Relaxed structures: I4/mcm CoSn2(110) on Im-3m Mo(110)

2 cells of CoSn2(110) on 7 of Mo(110), with [1-11] along [1-13]; the film is strained by +3.9% and −1.9% in the plane and −0.3% along its normal. The learned potential PET-MAD placed the film on the substrate, for up to three pairs of terminations. DFT then relaxed up to 6 Å on each side of the interface, with the rest of the substrate held and the rest of the film rigid, and the same atoms of each slab alone.

The interface (12 Co, 42 Mo and 24 Sn atoms), relaxed in r2SCAN+rVV10:
78
Lattice="0.909 5.142 0 -9.0899 2.571 0 0 0 38.4" pbc="T T F"
Mo -4.546 1.288 6.962
Mo -1.819 1.288 6.962
Mo -8.182 3.859 6.962
Mo -5.455 3.859 6.962
Mo -2.728 3.859 6.962
Mo -0.001 3.859 6.962
Mo -6.364 6.43 6.962
Mo 0 0 9.082
Mo -6.363 2.571 9.082
Mo -3.636 2.571 9.082
Mo -0.909 2.571 9.082
Mo -7.272 5.142 9.082
Mo -4.545 5.142 9.082
Mo -1.818 5.142 9.082
Mo -4.545 1.286 11.308
Mo -1.818 1.286 11.308
Mo -8.181 3.857 11.308
Mo -5.454 3.857 11.308
Mo -2.727 3.857 11.308
Mo 0 3.857 11.308
Mo -6.363 6.428 11.308
Mo -9.081 2.569 13.526
Mo -6.36 2.574 13.532
Mo -3.639 2.568 13.533
Mo -0.917 2.572 13.526
Mo -7.272 5.144 13.532
Mo -4.545 5.142 13.533
Mo -1.817 5.139 13.532
Mo -1.823 1.266 15.724
Mo -8.175 3.876 15.726
Mo 0.001 3.856 15.743
Mo -5.447 3.874 15.76
Mo -2.739 3.853 15.776
Mo -6.348 6.431 15.776
Mo -3.641 6.412 15.76
Mo -0.016 0.029 17.917
Mo -3.678 2.447 17.88
Mo -0.89 2.539 17.919
Mo -6.317 2.696 17.879
Mo -1.797 5.116 17.941
Mo -7.291 5.168 17.945
Mo -4.545 5.14 18.189
Sn -2.523 3.417 20.065
Sn -6.557 6.873 20.065
Co 0.004 3.861 20.164
Co -4.994 2.573 20.263
Co -6.894 4.325 20.37
Co -2.174 5.97 20.357
Sn -0.443 1.289 20.619
Sn -4.533 5.148 21.188
Sn -3.474 2.134 22.69
Sn -6.485 2.999 22.689
Sn -1.402 4.389 22.655
Sn -7.646 5.884 22.659
Sn -0.436 1.28 24.123
Sn -4.525 5.136 24.152
Co -4.978 2.565 24.862
Co 0.021 3.85 24.862
Co -7.025 4.492 24.857
Co -2.025 5.778 24.857
Sn -2.48 3.208 25.588
Sn -6.57 7.065 25.588
Sn -5.511 4.06 27.056
Sn -8.536 4.925 27.056
Sn -0.511 5.346 27.056
Sn -3.536 6.211 27.056
Sn -2.48 3.208 28.58
Sn -6.571 7.064 28.58
Co -4.978 2.562 29.185
Co 0.022 3.848 29.185
Co -7.02 4.495 29.188
Co -2.021 5.78 29.188
Sn -0.434 1.277 30.053
Sn -4.525 5.134 30.053
Sn -3.525 2.065 31.482
Sn -6.436 3.063 31.475
Sn -1.436 4.348 31.475
Sn -7.615 5.921 31.482

The strained slab of I4/mcm CoSn2(110) alone (12 Co and 24 Sn atoms), relaxed in r2SCAN+rVV10:
36
Lattice="0.909 5.142 0 -9.0899 2.571 0 0 0 25.6" pbc="T T F"
Sn -2.468 3.202 6.916
Sn -6.558 7.059 6.916
Co -4.967 2.559 7.797
Co 0.033 3.844 7.797
Co -7.013 4.487 7.809
Co -2.014 5.772 7.809
Sn -0.423 1.273 8.05
Sn -4.513 5.13 8.05
Sn -3.469 2.104 9.859
Sn -6.466 3.013 9.859
Sn -1.467 4.299 9.859
Sn -7.559 5.961 9.859
Sn -0.424 1.274 11.245
Sn -4.514 5.131 11.245
Co -4.967 2.56 12.047
Co 0.032 3.845 12.047
Co -7.014 4.487 12.043
Co -2.014 5.773 12.043
Sn -2.469 3.203 12.774
Sn -6.559 7.06 12.774
Sn -5.5 4.055 14.242
Sn -8.525 4.92 14.242
Sn -0.5 5.341 14.242
Sn -3.525 6.206 14.242
Sn -2.469 3.203 15.766
Sn -6.56 7.059 15.766
Co -4.967 2.557 16.371
Co 0.033 3.843 16.371
Co -7.009 4.49 16.374
Co -2.01 5.775 16.374
Sn -0.423 1.272 17.238
Sn -4.514 5.129 17.238
Sn -3.514 2.06 18.668
Sn -6.425 3.058 18.661
Sn -1.426 4.343 18.661
Sn -7.604 5.916 18.668

The interface (12 Co, 42 Mo and 24 Sn atoms), relaxed in r2SCAN+rVV10:
78
Lattice="0.909 5.142 0 -9.0899 2.571 0 0 0 40.32" pbc="T T F"
Mo -4.546 1.288 7.189
Mo -1.819 1.288 7.189
Mo -8.182 3.859 7.189
Mo -5.455 3.859 7.189
Mo -2.728 3.859 7.189
Mo -0.001 3.859 7.189
Mo -6.364 6.43 7.189
Mo 0 0 9.309
Mo -6.363 2.571 9.309
Mo -3.636 2.571 9.309
Mo -0.909 2.571 9.309
Mo -7.272 5.142 9.309
Mo -4.545 5.142 9.309
Mo -1.818 5.142 9.309
Mo -4.545 1.286 11.535
Mo -1.818 1.286 11.535
Mo -8.181 3.857 11.535
Mo -5.454 3.857 11.535
Mo -2.727 3.857 11.535
Mo 0 3.857 11.535
Mo -6.363 6.428 11.535
Mo -6.362 2.569 13.755
Mo -3.636 2.57 13.758
Mo -0.909 2.572 13.763
Mo -7.272 5.138 13.762
Mo -4.546 5.141 13.757
Mo -1.82 5.143 13.755
Mo 0.908 5.141 13.759
Mo -1.819 1.302 15.975
Mo -8.175 3.85 15.985
Mo -5.443 3.857 15.983
Mo -2.74 3.854 15.983
Mo -0.009 3.86 15.984
Mo -6.363 6.407 15.974
Mo -3.636 6.427 15.986
Mo 0.908 5.139 18.118
Mo -3.67 2.546 18.168
Mo -6.339 2.579 18.165
Mo -0.897 2.566 18.17
Mo -7.287 5.141 18.171
Mo -1.847 5.127 18.165
Mo -4.516 5.162 18.164
Sn -1.335 0.836 20.465
Sn -6.844 6.874 20.471
Sn -2.465 3.779 20.562
Sn -5.713 3.93 20.554
Co -2.033 2.078 22.489
Co -4.094 3.85 22.469
Co 0.902 5.134 22.501
Co -6.147 5.618 22.488
Sn -3.639 6.423 22.567
Sn -8.635 5.134 22.684
Sn -1.538 0.489 24.487
Sn -2.584 3.485 24.528
Sn -5.591 4.228 24.536
Sn -6.641 7.222 24.478
Sn -4.539 1.293 25.988
Sn -8.629 5.15 25.988
Co -2.039 1.934 26.717
Co -9.082 2.577 26.722
Co -4.082 3.863 26.722
Co -6.129 5.79 26.717
Sn -6.584 3.221 27.448
Sn -1.584 4.506 27.448
Sn -0.516 1.507 28.912
Sn -3.555 2.357 28.88
Sn -4.606 5.364 28.912
Sn -7.645 6.213 28.88
Sn -6.615 3.197 30.582
Sn -1.616 4.483 30.582
Co -4.102 3.851 30.938
Co 0.897 5.136 30.938
Co -2.033 1.923 30.952
Co -6.124 5.78 30.952
Sn -4.254 1.616 32.218
Sn -8.345 5.472 32.218
Sn -1.09 0.874 33.193
Sn -5.18 4.731 33.193

The strained slab of I4/mcm CoSn2(110) alone (12 Co and 24 Sn atoms), relaxed in r2SCAN+rVV10:
36
Lattice="0.909 5.142 0 -9.0899 2.571 0 0 0 26.88" pbc="T T F"
Sn -7.3 6.429 6.907
Sn -1.153 0.927 6.96
Sn -2.09 3.983 7.773
Sn -6.521 3.308 8.271
Co -2.043 1.887 9.2
Co -8.972 2.622 9.156
Co -4.191 3.777 9.228
Co -6.146 5.766 9.176
Sn -3.582 6.301 9.31
Sn 0.378 2.672 9.587
Sn -0.6 5.532 11.222
Sn -2.608 3.382 11.252
Sn -5.598 4.317 11.306
Sn -6.663 7.267 11.276
Sn 0.448 2.563 12.739
Sn -3.642 6.42 12.739
Co -2.051 1.918 13.468
Co -4.095 3.847 13.473
Co 0.905 5.133 13.473
Co -6.141 5.774 13.468
Sn -6.596 3.205 14.199
Sn -1.596 4.491 14.199
Sn -3.567 2.341 15.631
Sn -7.657 6.197 15.631
Sn -0.528 1.492 15.663
Sn -4.619 5.348 15.663
Sn -6.627 3.182 17.333
Sn -1.628 4.467 17.333
Co -2.045 1.907 17.703
Co -4.114 3.835 17.689
Co 0.885 5.12 17.689
Co -6.136 5.764 17.703
Sn -4.266 1.6 18.969
Sn -8.357 5.457 18.969
Sn -1.102 0.859 19.944
Sn -5.192 4.715 19.944

The interface (12 Co, 42 Mo and 24 Sn atoms), relaxed in r2SCAN+rVV10:
78
Lattice="0.909 5.142 0 -9.0899 2.571 0 0 0 38.4" pbc="T T F"
Mo -4.546 1.288 6.753
Mo -1.819 1.288 6.753
Mo -8.182 3.859 6.753
Mo -5.455 3.859 6.753
Mo -2.728 3.859 6.753
Mo -0.001 3.859 6.753
Mo -6.364 6.43 6.753
Mo 0 0 8.874
Mo -6.363 2.571 8.874
Mo -3.636 2.571 8.874
Mo -0.909 2.571 8.874
Mo -7.272 5.142 8.874
Mo -4.545 5.142 8.874
Mo -1.818 5.142 8.874
Mo -4.545 1.286 11.099
Mo -1.818 1.286 11.099
Mo -8.181 3.857 11.099
Mo -5.454 3.857 11.099
Mo -2.727 3.857 11.099
Mo 0 3.857 11.099
Mo -6.363 6.428 11.099
Mo -0.002 0.002 13.317
Mo -6.364 2.569 13.321
Mo -3.635 2.57 13.325
Mo -0.911 2.57 13.324
Mo -7.271 5.141 13.32
Mo -4.543 5.138 13.318
Mo -1.818 5.141 13.326
Mo -4.545 1.294 15.543
Mo -0.001 3.844 15.54
Mo -8.177 3.861 15.541
Mo -5.458 3.85 15.544
Mo -6.363 6.426 15.527
Mo -1.812 1.286 15.55
Mo -2.734 3.852 15.552
Mo -6.413 2.53 17.719
Mo -9.067 2.597 17.727
Mo -4.571 5.113 17.734
Mo -1.817 5.139 17.681
Mo -7.223 5.182 17.718
Mo -3.617 2.546 17.757
Mo -0.929 2.588 17.756
Sn -5.263 3.572 20.033
Sn -8.344 4.101 20.027
Sn -0.439 4.417 20.047
Sn -3.17 5.834 20.054
Sn -6.344 6.404 21.222
Sn -2.256 2.553 21.543
Co -6.802 3.833 22.132
Co -4.761 1.97 22.193
Co 0.251 3.131 22.183
Co -1.802 5.123 22.221
Sn -0.192 0.556 22.902
Sn -4.321 4.543 22.905
Sn -3.25 1.476 24.422
Sn -6.275 2.355 24.378
Sn -1.261 3.623 24.421
Sn -7.328 5.314 24.375
Sn -0.212 0.622 25.878
Sn -4.302 4.479 25.878
Co -4.755 1.906 26.611
Co 0.245 3.192 26.611
Co -6.801 3.834 26.607
Co -1.802 5.119 26.607
Sn -2.257 2.55 27.402
Sn -6.347 6.406 27.402
Sn -5.296 3.39 28.768
Sn -8.303 4.278 28.77
Sn -0.297 4.675 28.768
Sn -3.303 5.564 28.77
Sn -2.256 2.547 30.54
Sn -6.347 6.404 30.54
Co -4.754 1.905 30.811
Co 0.245 3.19 30.811
Co -6.797 3.832 30.822
Co -1.798 5.117 30.822
Sn -0.21 0.621 31.721
Sn -4.301 4.478 31.721

The strained slab of I4/mcm CoSn2(110) alone (12 Co and 24 Sn atoms), relaxed in r2SCAN+rVV10:
36
Lattice="0.909 5.142 0 -9.0899 2.571 0 0 0 25.6" pbc="T T F"
Sn -5.341 3.305 6.872
Sn -8.257 4.352 6.872
Sn -0.342 4.591 6.872
Sn -3.258 5.637 6.872
Sn -2.254 2.543 8.364
Sn -6.344 6.4 8.364
Co -4.753 1.901 9.209
Co 0.246 3.186 9.209
Co -6.799 3.829 9.161
Co -1.799 5.114 9.161
Sn -0.208 0.615 9.739
Sn -4.299 4.472 9.739
Sn -3.244 1.46 11.346
Sn -6.262 2.341 11.346
Sn -1.262 3.627 11.346
Sn -7.335 5.317 11.346
Sn -0.209 0.617 12.818
Sn -4.3 4.474 12.818
Co -6.799 3.829 13.546
Co -1.799 5.114 13.546
Co -4.752 1.901 13.551
Co 0.247 3.187 13.551
Sn -2.254 2.545 14.341
Sn -6.344 6.401 14.341
Sn -5.293 3.385 15.708
Sn -8.3 4.273 15.709
Sn -0.294 4.67 15.708
Sn -3.3 5.559 15.709
Sn -2.253 2.542 17.48
Sn -6.344 6.399 17.48
Co -4.751 1.9 17.75
Co 0.248 3.185 17.75
Co -6.794 3.827 17.762
Co -1.795 5.112 17.762
Sn -0.207 0.616 18.66
Sn -4.298 4.473 18.66
